Relaxed structures from a DFT study of SiF3N(CH3)2 adsorbed on Si-terminated tetragonal MoSi2(112)

They can include metastable forms and reference structures, such as a clean host or a free molecule. Learned potentials proposed many of the starting structures, and made any amorphous part.

A slab (C2F3H6Mo24NSi61), relaxed in rev-vdW-DF2 with the first 48 atoms held:
97
Lattice="12.8556 0 0 -3.222 9.6417 0 0 0 27.5" pbc="T T F"
Si 3.178 3.18 6
Si 9.606 3.18 6
Si -0.039 6.394 6
Si 6.389 6.394 6
Si 3.172 9.608 6
Si 9.6 9.608 6
Si 5.609 2.397 6.673
Si 12.036 2.397 6.673
Si 2.392 5.611 6.673
Si 8.82 5.611 6.673
Si -0.825 8.825 6.673
Si 5.603 8.825 6.673
Mo 1.581 1.583 7.321
Mo 8.009 1.583 7.321
Mo 4.793 4.797 7.321
Mo 11.22 4.797 7.321
Mo 1.576 8.011 7.321
Mo 8.004 8.011 7.321
Si 3.982 0.769 7.968
Si 10.41 0.769 7.968
Si 0.765 3.983 7.968
Si 7.193 3.983 7.968
Si 3.977 7.197 7.968
Si 10.404 7.197 7.968
Si 3.196 3.199 8.641
Si 9.624 3.199 8.641
Si -0.02 6.413 8.641
Si 6.407 6.413 8.641
Si 3.191 9.627 8.641
Si 9.619 9.627 8.641
Mo 5.597 2.385 9.289
Mo 12.024 2.385 9.289
Mo 2.38 5.599 9.289
Mo 8.808 5.599 9.289
Mo -0.836 8.813 9.289
Mo 5.591 8.813 9.289
Si 1.57 1.571 9.937
Si 7.997 1.571 9.937
Si 4.781 4.785 9.937
Si 11.209 4.785 9.937
Si 1.564 7.999 9.937
Si 7.992 7.999 9.937
Si 4 0.787 10.609
Si 10.428 0.787 10.609
Si 0.784 4.001 10.609
Si 7.212 4.001 10.609
Si 3.995 7.215 10.609
Si 10.423 7.215 10.609
Mo 3.186 3.191 11.259
Mo 9.617 3.19 11.262
Mo -0.026 6.407 11.272
Mo 6.399 6.403 11.262
Mo 3.186 9.614 11.257
Mo 9.612 9.618 11.267
Si 5.613 2.404 11.849
Si 8.813 5.616 11.844
Si -0.824 8.837 11.827
Si 12.038 2.401 11.856
Si 2.393 5.612 11.856
Si 5.602 8.83 11.853
Si 1.59 1.575 12.737
Si 8.017 1.57 12.735
Si 4.799 4.784 12.729
Si 11.227 4.783 12.726
Si 1.594 8.008 12.72
Si 8.009 7.998 12.736
Mo 4.022 0.801 13.164
Mo 10.453 0.808 13.169
Mo 0.807 4.021 13.177
Mo 7.233 4.02 13.176
Mo -2.416 7.233 13.166
Mo 4.014 7.235 13.171
Si 3.22 3.15 13.85
Si 3.217 9.585 13.849
Si 9.648 3.153 13.858
Si -0.007 6.371 13.85
Si 6.426 6.369 13.859
Si 9.646 9.587 13.853
Si -0.647 2.331 14.345
Si 5.786 2.314 14.326
Si 2.598 5.517 14.342
Si 9.029 5.525 14.31
Si -0.629 8.719 14.341
Si 5.807 8.739 14.337
H 2.973 1.231 16.31
H 1.468 9.16 16.306
N -0.61 8.794 16.477
H 1.258 0.809 16.564
H 1.053 7.45 16.608
C 2.289 0.567 16.861
F -1.374 6.185 16.907
F 9.634 8.053 16.938
C 0.806 8.487 16.873
Si -1.729 7.677 17.265
H 2.42 0.707 17.945
H 0.944 8.65 17.953
F -1.541 7.835 18.833

A slab (C2F3H6Mo24NSi61), relaxed in rev-vdW-DF2 with the first 48 atoms held:
97
Lattice="12.8556 0 0 -3.222 9.6417 0 0 0 27.5" pbc="T T F"
Si 3.178 3.18 6
Si 9.606 3.18 6
Si -0.039 6.394 6
Si 6.389 6.394 6
Si 3.172 9.608 6
Si 9.6 9.608 6
Si 5.609 2.397 6.673
Si 12.036 2.397 6.673
Si 2.392 5.611 6.673
Si 8.82 5.611 6.673
Si -0.825 8.825 6.673
Si 5.603 8.825 6.673
Mo 1.581 1.583 7.321
Mo 8.009 1.583 7.321
Mo 4.793 4.797 7.321
Mo 11.22 4.797 7.321
Mo 1.576 8.011 7.321
Mo 8.004 8.011 7.321
Si 3.982 0.769 7.968
Si 10.41 0.769 7.968
Si 0.765 3.983 7.968
Si 7.193 3.983 7.968
Si 3.977 7.197 7.968
Si 10.404 7.197 7.968
Si 3.196 3.199 8.641
Si 9.624 3.199 8.641
Si -0.02 6.413 8.641
Si 6.407 6.413 8.641
Si 3.191 9.627 8.641
Si 9.619 9.627 8.641
Mo 5.597 2.385 9.289
Mo 12.024 2.385 9.289
Mo 2.38 5.599 9.289
Mo 8.808 5.599 9.289
Mo -0.836 8.813 9.289
Mo 5.591 8.813 9.289
Si 1.57 1.571 9.937
Si 7.997 1.571 9.937
Si 4.781 4.785 9.937
Si 11.209 4.785 9.937
Si 1.564 7.999 9.937
Si 7.992 7.999 9.937
Si 4 0.787 10.609
Si 10.428 0.787 10.609
Si 0.784 4.001 10.609
Si 7.212 4.001 10.609
Si 3.995 7.215 10.609
Si 10.423 7.215 10.609
Mo 3.19 3.192 11.266
Mo 9.619 3.186 11.255
Mo -0.028 6.404 11.26
Mo 6.397 6.404 11.26
Mo 3.187 9.622 11.277
Mo 9.61 9.617 11.262
Si 5.61 2.408 11.83
Si 8.824 5.617 11.849
Si 12.036 2.401 11.853
Si 2.393 5.614 11.857
Si -0.83 8.827 11.85
Si 5.604 8.826 11.853
Si 1.584 1.571 12.736
Si 8.028 1.583 12.719
Si 4.801 4.795 12.736
Si 11.227 4.785 12.731
Si 1.578 8 12.728
Si 8.011 7.997 12.728
Mo 4.014 0.802 13.161
Mo 10.448 0.807 13.168
Mo 0.807 4.022 13.17
Mo 7.234 4.014 13.164
Mo -2.412 7.233 13.176
Mo 4.016 7.236 13.176
Si 3.221 3.173 13.843
Si 9.647 3.158 13.848
Si -0.004 6.38 13.854
Si 6.432 6.365 13.853
Si 3.197 9.593 13.864
Si 9.635 9.59 13.857
Si -0.644 2.33 14.34
Si 5.773 2.316 14.348
Si 8.994 5.526 14.328
Si 2.52 5.583 14.349
Si 5.802 8.736 14.332
Si -0.65 8.766 14.328
H 4.75 4.354 16.288
H 3.457 2.323 16.512
N 5.575 2.412 16.515
H 6.515 4.331 16.529
H 4.255 0.737 16.632
F 8.311 2.159 16.735
C 5.568 3.876 16.848
C 4.295 1.779 16.971
F 6.825 0.049 17.137
Si 6.944 1.613 17.289
H 5.415 4.02 17.929
H 4.209 1.835 18.069
F 6.892 1.94 18.841

A slab (C2F3H6Mo24NSi61), relaxed in rev-vdW-DF2 with the first 48 atoms held:
97
Lattice="12.8556 0 0 -3.222 9.6417 0 0 0 27.5" pbc="T T F"
Si 3.178 3.18 6
Si 9.606 3.18 6
Si -0.039 6.394 6
Si 6.389 6.394 6
Si 3.172 9.608 6
Si 9.6 9.608 6
Si 5.609 2.397 6.673
Si 12.036 2.397 6.673
Si 2.392 5.611 6.673
Si 8.82 5.611 6.673
Si -0.825 8.825 6.673
Si 5.603 8.825 6.673
Mo 1.581 1.583 7.321
Mo 8.009 1.583 7.321
Mo 4.793 4.797 7.321
Mo 11.22 4.797 7.321
Mo 1.576 8.011 7.321
Mo 8.004 8.011 7.321
Si 3.982 0.769 7.968
Si 10.41 0.769 7.968
Si 0.765 3.983 7.968
Si 7.193 3.983 7.968
Si 3.977 7.197 7.968
Si 10.404 7.197 7.968
Si 3.196 3.199 8.641
Si 9.624 3.199 8.641
Si -0.02 6.413 8.641
Si 6.407 6.413 8.641
Si 3.191 9.627 8.641
Si 9.619 9.627 8.641
Mo 5.597 2.385 9.289
Mo 12.024 2.385 9.289
Mo 2.38 5.599 9.289
Mo 8.808 5.599 9.289
Mo -0.836 8.813 9.289
Mo 5.591 8.813 9.289
Si 1.57 1.571 9.937
Si 7.997 1.571 9.937
Si 4.781 4.785 9.937
Si 11.209 4.785 9.937
Si 1.564 7.999 9.937
Si 7.992 7.999 9.937
Si 4 0.787 10.609
Si 10.428 0.787 10.609
Si 0.784 4.001 10.609
Si 7.212 4.001 10.609
Si 3.995 7.215 10.609
Si 10.423 7.215 10.609
Mo 3.191 3.186 11.258
Mo 9.618 3.191 11.27
Mo -0.031 6.405 11.258
Mo 6.4 6.405 11.262
Mo 3.182 9.617 11.262
Mo 9.614 9.621 11.27
Si 12.037 2.408 11.829
Si 2.398 5.616 11.849
Si 5.607 2.402 11.853
Si 8.819 5.616 11.854
Si -0.824 8.826 11.857
Si 5.598 8.828 11.851
Si 1.603 1.583 12.719
Si 8.014 1.571 12.733
Si 4.799 4.784 12.737
Si 11.231 4.792 12.731
Si 1.582 7.997 12.725
Si 8.007 7.997 12.728
Mo 4.02 0.806 13.171
Mo 10.444 0.804 13.164
Mo 0.804 4.015 13.164
Mo 7.236 4.022 13.169
Mo -2.409 7.235 13.175
Mo 4.014 7.234 13.176
Si 9.635 9.588 13.837
Si 3.223 3.162 13.851
Si 9.652 3.158 13.86
Si 0.003 6.359 13.851
Si 6.427 6.372 13.858
Si 3.21 9.585 13.857
Si -0.625 2.294 14.345
Si 5.805 2.316 14.337
Si 2.553 5.539 14.329
Si 8.989 5.548 14.338
Si -0.607 8.719 14.343
Si 5.795 8.75 14.327
H 1.417 1.427 16.306
H 12.339 0.023 16.539
N -0.57 2.141 16.525
H 1.29 3.191 16.538
H 10.697 0.717 16.599
F -0.978 4.861 16.753
C 0.891 2.22 16.86
C 11.724 0.827 16.972
F 9.854 3.256 17.129
Si 11.407 3.462 17.296
H 1.044 2.081 17.942
H 11.751 0.748 18.071
F -1.129 3.422 18.849

A slab (C2F3H6Mo24NSi61), relaxed in rev-vdW-DF2 with the first 48 atoms held:
97
Lattice="12.8556 0 0 -3.222 9.6417 0 0 0 27.5" pbc="T T F"
Si 3.178 3.18 6
Si 9.606 3.18 6
Si -0.039 6.394 6
Si 6.389 6.394 6
Si 3.172 9.608 6
Si 9.6 9.608 6
Si 5.609 2.397 6.673
Si 12.036 2.397 6.673
Si 2.392 5.611 6.673
Si 8.82 5.611 6.673
Si -0.825 8.825 6.673
Si 5.603 8.825 6.673
Mo 1.581 1.583 7.321
Mo 8.009 1.583 7.321
Mo 4.793 4.797 7.321
Mo 11.22 4.797 7.321
Mo 1.576 8.011 7.321
Mo 8.004 8.011 7.321
Si 3.982 0.769 7.968
Si 10.41 0.769 7.968
Si 0.765 3.983 7.968
Si 7.193 3.983 7.968
Si 3.977 7.197 7.968
Si 10.404 7.197 7.968
Si 3.196 3.199 8.641
Si 9.624 3.199 8.641
Si -0.02 6.413 8.641
Si 6.407 6.413 8.641
Si 3.191 9.627 8.641
Si 9.619 9.627 8.641
Mo 5.597 2.385 9.289
Mo 12.024 2.385 9.289
Mo 2.38 5.599 9.289
Mo 8.808 5.599 9.289
Mo -0.836 8.813 9.289
Mo 5.591 8.813 9.289
Si 1.57 1.571 9.937
Si 7.997 1.571 9.937
Si 4.781 4.785 9.937
Si 11.209 4.785 9.937
Si 1.564 7.999 9.937
Si 7.992 7.999 9.937
Si 4 0.787 10.609
Si 10.428 0.787 10.609
Si 0.784 4.001 10.609
Si 7.212 4.001 10.609
Si 3.995 7.215 10.609
Si 10.423 7.215 10.609
Mo 3.188 3.189 11.265
Mo 9.616 3.189 11.262
Mo -0.028 6.403 11.263
Mo 6.4 6.403 11.263
Mo 3.184 9.617 11.263
Mo 9.611 9.617 11.262
Si 5.608 2.404 11.847
Si 2.392 5.618 11.839
Si 12.037 2.402 11.851
Si 8.821 5.618 11.851
Si -0.827 8.833 11.851
Si 5.604 8.832 11.851
Si 1.591 1.573 12.734
Si 8.02 1.571 12.73
Si 4.805 4.784 12.733
Si 11.229 4.785 12.73
Si 1.585 8 12.727
Si 8.014 8 12.733
Mo 4.025 0.807 13.165
Mo 10.451 0.808 13.168
Mo 0.807 4.021 13.166
Mo 7.237 4.023 13.165
Mo -2.409 7.236 13.168
Mo 4.019 7.237 13.166
Si 3.222 3.149 13.872
Si 9.648 3.157 13.859
Si 0.003 6.363 13.862
Si 6.431 6.367 13.863
Si 3.214 9.58 13.862
Si 9.646 9.585 13.859
Si -0.628 2.319 14.328
Si 5.817 2.312 14.316
Si 2.596 5.525 14.299
Si 9.015 5.53 14.33
Si -0.61 8.728 14.327
Si 5.807 8.736 14.33
H 1.926 1.366 16.472
H 4.297 0.728 16.799
H 1.331 2.896 17.165
F 5.154 4.55 17.155
C 2.015 2.054 17.332
N 3.395 2.522 17.442
F 2.625 5.087 17.386
C 4.364 1.444 17.637
H 5.389 1.841 17.664
Si 3.793 4.107 17.847
H 1.696 1.51 18.241
H 4.176 0.895 18.578
F 4.018 4.384 19.399
